Relaxed structures: amorphous As5Se63Te32

A learned potential made each cell by melting and quenching, and DFT then relaxed it at 0 K.

A cell of the glass, with its volume free (As4Se62Te32), relaxed in r2SCAN+rVV10:
98
Lattice="14.614 0 0 0 14.614 0 0 0 14.614" pbc="T T T"
Te 9.599 8.5 0.268
Se 13.404 0.107 0.379
Se 12.95 10.296 0.539
Se 13.434 2.42 0.646
Se 4.635 1.12 0.931
Se 12.036 8.156 0.938
Se 10.074 4.02 1.191
Se 2.203 8.593 1.52
Se 5.471 3.297 1.596
Se 4.038 11.65 1.891
Te 8.506 2.033 2.037
Te 2.348 0.801 2.187
Se 13.388 5.497 2.436
Se 7.204 5.913 2.357
Te 5.194 7.421 2.486
Se 12.588 11.368 2.573
Se 7.125 10.079 2.748
Se 7.008 14.032 2.734
Te 11.132 1.126 2.847
Se 3.218 5.615 2.967
Se 9.192 9.013 3.019
Te 14.341 3.219 3.158
Se 0.146 11.25 3.568
Te 8.876 12.483 3.608
Te 14.243 14.513 3.615
Se 4.496 3.805 3.688
Se 11.388 5.683 3.735
Te 0.722 8.744 3.666
Te 3.145 13.234 3.777
Se 7.737 2.671 4.466
Se 3.635 9.986 4.626
Te 8.286 5.168 4.68
Se 10.131 14.436 4.784
Te 5.507 14.058 5.053
Te 6.03 10.368 5.406
Se 12.228 7.032 5.547
Se 8.957 8.11 5.767
Te 0.841 4.294 5.992
Se 6.561 7.869 5.968
Se 2.078 2.047 6.203
Te 0.07 0.424 6.312
Te 3.436 7.152 6.419
Te 11.752 10.645 6.399
Te 11.997 2.474 6.567
Te 14.376 9.856 6.656
Te 11.995 13.318 7.149
Se 10.093 4.232 7.151
Se 3.663 13.767 7.151
Se 3.68 4.88 7.508
Se 6.937 3.099 7.58
As 11.425 6.148 7.718
Te 4.011 11.361 7.778
Se 13.771 3.762 7.86
Se 9.442 7.5 8.14
Se 7.13 14.195 8.191
Se 5.909 4.973 8.435
Se 13.924 8.231 8.624
Se 3.222 8.491 8.745
Se 9.088 11.485 8.705
Te 5.799 1.444 9.302
Se 0.666 12.89 9.251
Se 7.339 9.957 9.398
Se 13.031 13.545 9.518
Se 5.514 11.267 9.969
Se 10.071 0.193 10.057
As 13.219 9.988 10.146
As 8.232 13.264 10.103
Se 1.951 2.189 10.452
Se 11.524 3.312 10.667
Te 3.715 6.974 10.661
Se 0.717 11.019 10.722
Se 0.114 5.104 11.046
Se 9.781 6.907 10.994
Se 6.258 6.994 11.217
Se 4.72 14.078 11.339
Te 8.906 3.126 11.814
Te 12.194 5.408 11.82
As 0.23 2.908 11.971
Se 4.982 3.419 12.081
Se 10.298 8.815 12.122
Se 13.235 8.715 12.199
Se 1.122 8.395 12.345
Te 3.328 1.139 12.435
Te 10.828 14.578 12.571
Se 7.188 10.687 12.805
Se 11.501 12.296 12.81
Te 0.468 14.135 13.023
Se 6.747 2.615 13.375
Se 3.318 4.829 13.378
Te 9.331 5.232 13.6
Se 1.878 12.114 13.605
Te 5.852 7.25 13.8
Se 5.279 9.751 13.809
Se 8.303 14.252 13.908
Se 1.564 3.359 14.038
Te 1.26 6.947 14.405
Se 4 12.795 14.447
Te 8.617 11.916 14.606

A cell of the glass, with its volume free (As6Se64Te32), relaxed in r2SCAN+rVV10:
102
Lattice="14.8578 0 0 0 14.8578 0 0 0 14.8578" pbc="T T T"
Te 1.556 12.493 0.039
Se 6.852 3.179 0.197
Se 11.595 12.915 0.566
Te 7.69 11.458 0.708
Te 14.241 3.929 0.849
Se 4.409 9.688 0.786
Se 11.006 5.231 1.046
As 4.77 6.159 1.129
Se 10.403 2.881 1.256
Se 2.986 7.838 1.309
Se 13.767 10.387 1.299
Te 11.236 9.282 1.522
Te 7.91 14.039 1.723
Se 3.592 4.241 1.934
Te 14.762 6.692 2.037
Se 8.029 5.994 2.24
Se 6.815 2.312 2.367
Se 8.623 9.886 2.388
Te 3.461 14.541 2.428
Se 0.592 2.611 2.754
Se 0.087 9.245 2.886
Se 6.021 6.966 3.025
Te 12.18 0.288 3.108
Se 10.124 3.347 3.551
As 7.828 4.124 3.717
Se 4.75 12.728 3.665
Se 13.516 2.23 4.048
Te 10.707 11.881 3.998
Se 6.86 13.684 4.059
Se 11.661 8.726 4.352
Se 2.597 0.933 4.489
Se 2.976 8.039 4.475
Se 12.851 13.164 4.632
Se 3.213 5.734 4.83
Se 12.265 6.538 4.928
Te 4.457 2.508 5.297
Se 8.638 7.486 5.504
Te 14.464 7.213 6.121
Se 9.227 11.778 6.063
Te 9.381 1.139 6.246
Te 0.982 4.828 6.221
As 6.342 7.568 6.213
Te 2.061 10.879 6.491
Se 6.009 5.174 6.745
Te 9.897 3.737 6.941
Se 2.8 8.453 6.893
Se 14.487 10.703 6.856
Se 0.756 14.482 6.976
Se 13.49 3.264 7.167
Se 6.244 13.772 7.354
Se 3.155 2.554 7.497
Te 10.663 10.139 7.485
As 9.209 7.749 7.837
Se 5.585 11.621 7.892
Te 2.962 0.025 8.168
Se 7.764 4.548 8.178
Se 6.994 8.415 8.397
Te 13.626 0.169 8.481
Se 9.638 14.776 8.451
Te 3.247 11.754 9.046
Se 11.365 5.78 9.184
Se 12.666 12.748 9.204
Se 4.149 5.1 9.336
Te 13.551 4.31 9.41
Te 12.675 8.02 9.384
Se 7.455 14.665 9.355
Se 9.683 11.137 9.619
Te 14.634 10.651 9.751
Se 1.898 8.744 9.964
Se 0.93 2.317 10.061
Se 9.708 3.071 11.049
Se 0.943 6.868 10.974
Se 11.876 2.107 11.05
Te 2.723 3.707 11.083
Se 4.893 13.434 11.098
Te 4.861 6.598 11.246
Te 9.16 8.974 11.175
Se 4.917 2.275 11.36
Te 11.152 13.635 11.586
Se 11.672 8.648 11.666
Se 6.626 11.99 11.767
Se 5.536 9.899 11.854
Te 8.199 1.196 11.983
Te 7.089 5.091 12.118
Se 13.619 14 12.261
Se 14.314 10.378 12.445
Se 1.687 10.876 12.902
Te 4.404 0.233 13.099
Se 8.367 7.005 13.143
Se 12.478 2.522 13.296
Se 13.577 5.773 13.267
Te 1.977 7.032 13.381
Se 11.19 5.983 13.715
Se 1.091 3.143 13.932
Se 5.92 8.892 13.976
Te 9.901 14.608 13.985
As 13.389 0.416 14.235
Se 1.013 0.756 14.17
Se 11 10.915 14.323
As 14.467 7.72 14.379
Te 4.283 3.242 14.516
Se 4.05 12.825 14.715

A cell of the glass, with its volume free (As4Se62Te32), relaxed in r2SCAN+rVV10:
98
Lattice="14.6803 0 0 0 14.6803 0 0 0 14.6803" pbc="T T T"
Te 4.472 10.002 0.244
Se 12.656 13.957 0.196
Se 8.556 0.182 0.711
Te 6.391 1.541 0.81
Se 6.943 7.275 0.806
Te 14.387 2.934 0.932
Se 9.288 7.173 0.933
Te 3.862 3.638 1.302
Se 1.929 6.876 1.5
Te 10.07 3.137 1.748
Te 1.018 11.43 1.718
Se 5.367 11.872 1.788
Se 7.582 3.837 2.004
Se 12.336 10.448 2.225
Se 3.807 5.898 2.544
As 2.566 13.36 2.539
Se 0.089 5.92 2.596
Se 12.724 2.564 2.81
Se 8.986 11.79 2.764
Se 0.501 14.472 2.954
As 8.892 14.186 3.062
Se 3.489 2.097 3.304
Te 11.838 8.213 3.315
Se 10.73 4.716 3.631
Se 1.181 2.004 3.729
Se 7.398 8.712 3.654
Te 6.692 11.131 3.98
Se 6.678 14.366 3.97
Te 11.882 12.116 4.148
Se 14.113 7.551 4.236
Te 4.557 8.958 4.196
Te 8.334 5.401 4.339
Se 3.235 12.313 4.81
Se 2.27 10.187 5.008
Se 14.155 12.125 5.211
Te 10.712 1.946 5.953
Se 7.984 2.353 6.084
Se 13.367 0.795 6.193
Se 9.572 6.828 6.24
As 7.475 0.038 6.297
Te 14.584 4.467 6.343
Se 4.765 7.375 6.263
Se 2.428 6.873 6.353
Se 8.617 11.449 6.53
Se 4.799 2.233 6.644
Te 9.97 13.858 6.65
Te 1.981 14.082 6.555
Se 14.04 10.119 6.709
Se 12.26 5.528 7.005
Te 11.643 9.661 6.974
Se 7.682 7.917 7.064
Te 2.587 3.656 7.384
Te 4.484 14.577 7.66
As 13.863 2.356 7.836
Se 4.891 11.356 7.917
Te 10.889 3.726 8.177
Se 1.51 1.539 8.407
Te 6.081 4.679 8.538
Se 1.894 7.173 8.649
Te 7.225 11.221 8.691
Se 10.997 11.08 9.065
Se 7.217 6.885 9.169
Se 1.965 9.433 9.222
Se 13.054 14.216 9.342
Te 7.722 2.573 9.353
Se 7.63 13.59 9.667
Se 10.285 7.865 9.937
Se 14.219 12.269 9.901
Se 11.248 5.806 10.501
Te 4.158 9.746 10.534
Se 1.654 12.753 10.768
Te 11.968 9.607 10.904
Te 11.663 0.492 11.333
Te 2.699 1.222 11.645
Te 13.629 3.432 11.736
Se 0.496 5.474 11.668
Te 5.925 13.637 11.671
Se 7.321 2.517 11.884
Se 3.757 3.561 11.888
Se 5.537 6.595 12.047
Se 10.115 13.377 12.116
Te 3.37 7.969 12.567
Te 9.75 5.546 12.657
Se 0.618 9.883 12.749
Se 9.451 3.026 12.785
Se 14.19 13.913 13.13
Se 2.128 4.667 13.163
Se 6.525 10.005 13.226
Se 7.321 12.177 13.302
Se 12.407 7.61 13.577
Te 1.514 12.231 13.605
Te 10.194 8.88 13.802
Se 12.562 3.856 13.976
Se 6.184 5.551 14.044
Se 2.816 0.602 14.133
Se 11.188 12.34 14.091
Se 4.845 14.106 14.418
Se 14.285 8.725 14.554

A cell of the glass, with its volume free (As6Se64Te32), relaxed in r2SCAN+rVV10:
102
Lattice="14.8593 0 0 0 14.8593 0 0 0 14.8593" pbc="T T T"
Te 1.96 8.969 0.088
Se 7.391 0.582 0.226
Te 5.034 7.095 0.257
Se 9.662 1.026 0.48
Se 8.917 11.757 0.503
Se 1.545 13.058 0.543
As 11.232 12.629 0.747
Se 13.865 1.183 0.841
Se 3.718 0.617 0.94
Te 3.394 11.295 0.87
Se 10.552 4.899 1.116
Te 14.096 9.977 1.137
Se 14.246 4.922 1.234
As 12.316 6.383 1.473
Te 4.949 2.544 2.001
Se 11.672 10.608 1.954
Se 3.064 4.215 2.17
Se 13.468 2.962 2.311
Te 8.767 6.885 2.44
Se 1.413 7.793 2.729
Se 5.029 6.781 2.807
Se 8.527 1.92 3.156
Se 6.696 8.435 3.178
Se 5.047 14.065 3.57
Te 1.297 11.759 3.661
Se 12.135 6.341 3.965
Se 10.759 13.661 4.045
Te 2.641 9.383 4.233
Te 8.302 14.523 4.242
Se 5.517 11.834 4.411
Se 12.049 0.672 4.522
Se 1.707 1.342 4.541
Se 9.656 3.536 4.55
Te 13.118 8.586 4.556
As 2.905 3.488 5.012
Se 0.981 4.911 5.107
Se 14.065 11.998 5.122
Te 7.733 5.053 5.297
Se 10.868 9.759 5.412
Te 3.479 14.731 5.575
Se 3.953 6.601 5.986
Te 14.04 3.186 6.061
Se 9.604 7.997 6.15
Te 5.983 7.879 6.646
Se 5.532 2.17 6.679
Se 5.315 12.035 6.724
Se 14.675 13.553 6.801
Se 12.024 0.947 6.868
Te 1.425 7.861 6.928
Se 12.59 5.018 6.995
As 2.891 11.734 7.118
Te 9.712 2.131 7.315
Se 3.517 3.171 7.367
Se 7.045 3.836 7.501
Se 9.803 12.142 7.637
Te 13.633 8.858 7.657
Se 2.846 9.581 8.336
Se 3.019 0.33 8.653
Se 0.787 1.25 8.663
Te 10.516 7.591 8.681
Se 8.192 13.467 8.749
Se 14.669 12.428 8.886
Se 6.122 6.999 9.032
Te 1.249 5.815 9.053
Se 11.113 11.229 9.341
Se 3.15 12.879 9.271
Te 13.313 5.103 9.488
Te 9.587 0.593 9.6
Te 8.613 5.852 9.65
Se 12.63 12.971 9.841
Se 6.615 10.806 10.198
Se 10.657 4 10.308
Se 13.94 9.19 10.279
As 6.031 0.999 10.479
Se 4.543 2.967 10.604
As 1.2 8.173 10.859
Te 14.627 1.113 10.979
Te 5.196 8.787 11.091
Se 5.867 4.65 11.625
Se 8.494 10.658 11.597
Se 7.818 1.92 11.836
Te 0.325 3.755 11.832
Te 11.881 7.18 11.831
Se 3.81 10.907 11.907
Te 3.54 5.997 12.016
Se 5.004 14.322 11.99
Se 10.827 4.852 12.499
Se 1.643 10.321 12.452
Se 0.776 6.84 12.771
Te 10.803 0.128 13.14
Te 3.349 1.201 13.218
Se 8.023 8.246 13.238
Te 7.944 12.679 13.243
Se 1.552 14.058 13.305
Se 12.287 12.295 13.443
Se 13.298 10.062 13.577
Se 12.717 1.761 13.701
Te 10.54 8.811 13.681
Se 6.657 2.527 13.826
Se 1.425 3.165 14.118
Se 3.277 4.97 14.564
Te 7.755 6.123 14.787

A cell of the glass, with its volume free (As4Se62Te32), relaxed in r2SCAN+rVV10:
98
Lattice="14.6682 0 0 0 14.6682 0 0 0 14.6682" pbc="T T T"
Se 10.139 1.995 0.087
Te 8.945 10.2 0.167
Se 14.622 3.837 0.306
As 11.517 0.095 0.421
Se 0.115 10.656 0.357
Se 6.54 9.547 0.628
Se 10.464 5.143 0.981
Te 3.088 7.842 0.955
Te 3.886 12.096 1.066
Te 4.639 3.994 1.167
Se 8.496 6.416 1.22
Se 2.047 1.002 1.288
Se 7.557 1.258 1.635
Se 12.122 6.648 1.745
Se 13.25 0.909 1.926
Se 11.547 11.441 1.885
Se 13.121 3.266 2.019
Te 9.959 13.464 2.169
Se 2.744 2.875 2.548
Te 13.949 12.351 2.451
Se 2.448 13.662 2.498
Te 6.096 11.357 2.651
Se 5.583 0.701 2.767
Te 4.714 7.38 2.98
Te 0.094 8.445 3.254
Te 10.202 8.839 3.289
Te 0.96 5.852 3.616
Se 8.707 6.774 3.589
Se 6.987 3.902 4.213
Se 6.228 13.617 4.231
Se 12.959 14.022 4.502
Se 2.469 10.155 4.552
Se 8.834 10.719 4.621
Se 3.111 6.219 4.816
Se 9.182 0.339 5.315
Se 13.38 8.885 5.402
Se 11.238 1.778 5.468
As 1.087 1.183 5.591
Se 12.659 6.584 5.712
Te 6.384 5.622 5.836
Se 7.082 9.646 5.756
Se 0.631 11.134 5.806
Se 4.315 13.447 5.877
Se 4.11 11.169 5.986
Se 14.334 3.003 6.245
Se 10.514 3.795 6.179
Te 7.484 1.754 6.507
Se 8.962 6.668 6.597
Se 3.194 1.75 6.694
Te 13.245 13.117 6.863
Te 10.536 10.842 7.14
Se 0.888 14.248 7.372
Se 11.366 7.046 7.593
Se 0.429 6.488 7.823
As 8.061 8.647 7.768
Se 5.784 4.151 7.86
Se 8.827 12.745 7.915
Se 1.072 10.45 8.03
Se 2.557 3.568 8.13
Se 5.766 8.026 8.222
Te 13.976 8.679 8.639
Se 10.736 3.75 8.655
Te 0.214 2.897 8.807
Se 2.425 6.706 9.036
Te 7.686 0.703 9.117
Te 10.477 1.319 9.18
Te 5.23 11.807 9.386
Se 4.801 14.197 9.447
Se 11.483 10.603 9.581
Se 7.873 11.62 9.75
Te 6.264 5.856 9.88
Te 12.628 12.863 10.152
Te 9.528 6.492 10.348
Se 12.132 6.833 10.984
Se 7.139 3.426 11.109
Se 1.432 14.316 11.111
Se 1.853 6.163 11.241
Te 4.341 2.724 11.287
Te 4.127 8.793 11.624
Te 1.522 2.104 11.707
Se 4.902 11.171 11.917
Se 8.616 8.228 12.002
Se 10.376 1.743 12.305
Te 12.937 1.722 12.331
Te 1.379 8.48 12.275
Se 6.365 14.34 12.386
Se 12.504 12.613 12.67
Te 12.408 8.551 12.813
As 0.044 11.586 12.863
Te 6.606 6.856 12.956
Se 8.826 11.951 13.02
Se 13.261 4.184 13.092
Se 4.839 1.205 13.312
Se 1.566 13.395 13.303
Te 7.617 4.323 13.464
Se 3.415 5.463 14.251
Se 13.562 7.114 14.562
Te 7.619 13.715 14.633

A cell of the glass, with its volume free (As6Se64Te32), relaxed in r2SCAN+rVV10:
102
Lattice="14.7902 0 0 0 14.7902 0 0 0 14.7902" pbc="T T T"
Te 13.953 7.464 0.005
Se 5.185 10.642 0.083
Se 12.617 10.672 0.45
As 0.015 13.727 0.353
Te 3.56 7.434 0.471
Te 3.431 1.6 0.72
Te 7.545 1.996 0.942
Se 1.785 9.193 1.051
Se 2.174 13.068 1.278
Se 5.43 4.926 1.481
Se 7.25 13.197 1.694
Te 13.53 3.544 1.751
Se 11.141 14.731 2.167
Se 10.509 12.476 2.315
Se 7.948 4.14 2.374
Se 2.882 3.606 2.519
Se 5.175 13.502 2.792
Se 4.639 0.995 2.93
Te 0.765 2.115 2.867
Se 10.252 3.424 2.996
Te 5.835 7.375 3.09
Se 12.974 7.921 3.194
Te 10.496 6.673 3.288
Se 10.968 9.208 3.288
Se 1.214 9.03 3.368
Se 7.872 10.263 3.465
As 8.459 12.612 3.677
Te 1.698 13.044 3.837
Se 12.681 14.727 3.963
Se 7.925 6.548 4.437
Te 2.902 10.612 4.52
Se 13.387 11.449 4.83
Se 4.228 6.714 4.921
Te 7.934 1.135 5.022
Se 0.064 5.882 5.075
Se 9.918 2.705 5.242
As 11.058 11.847 5.544
Se 12.942 4.596 5.654
Te 6.165 3.086 5.797
Se 11.292 14.323 5.815
Te 8.266 9.284 5.865
Te 14.006 9.285 5.981
Te 11.001 6.185 6.083
Se 5.411 11.778 6.346
Se 2.957 4.085 6.354
Te 0.046 1.623 6.646
Te 4.726 8.609 6.583
Se 1.54 5.874 6.899
As 4.728 13.901 7.052
Te 0.584 12.971 7.209
Te 8.148 11.656 7.318
Se 2.33 2.149 7.589
Se 10.816 11.084 7.752
Se 0.082 10.532 8.125
Se 5.742 2.41 8.221
Se 9.669 2.093 8.425
Se 2.691 13.582 8.443
Se 8.974 8.15 8.815
Se 12.289 14.12 8.948
Se 9.935 14.556 8.905
Te 13.336 2.353 8.951
Se 13.887 6.469 9.015
Te 5.299 6.762 9.157
Se 5.934 14.03 9.179
Te 10.186 5.994 9.586
Te 7.724 3.106 9.723
Te 2.544 9.455 9.703
Se 14.687 4.411 9.851
Se 6.971 8.432 10.059
Se 5.522 11.933 10.22
Se 12.28 7.087 10.607
Se 3.883 1.485 10.923
Se 1.443 11.377 10.935
Se 9.815 11.726 10.958
Se 13.008 13.795 11.129
Te 0.079 0.959 11.339
Se 11.311 3.017 11.41
Se 5.557 5.146 11.432
Se 4.222 8.996 11.706
Te 3.578 12.753 11.765
Se 2.376 2.863 12.1
Te 1.699 5.806 12.136
Se 5.775 1.092 12.289
Te 8.265 13.187 12.288
Se 10.27 9.827 12.393
Se 0.184 7.985 12.531
Te 7.748 5.635 12.574
As 12.742 4.257 12.901
Te 9.552 2.125 13.322
As 3.341 10.518 13.321
Se 1.355 14.414 13.265
Te 7.337 10.032 13.585
Se 10.068 14.455 13.68
Se 14.134 11.784 13.867
Se 5.05 14.507 14.078
Se 13.719 2.436 14.196
Se 11.436 7.238 14.347
Se 11.013 4.887 14.527
Se 10.403 11.007 14.465
Se 5.576 3.286 14.577
Se 2.113 5.406 14.616
Te 7.456 7.446 14.621
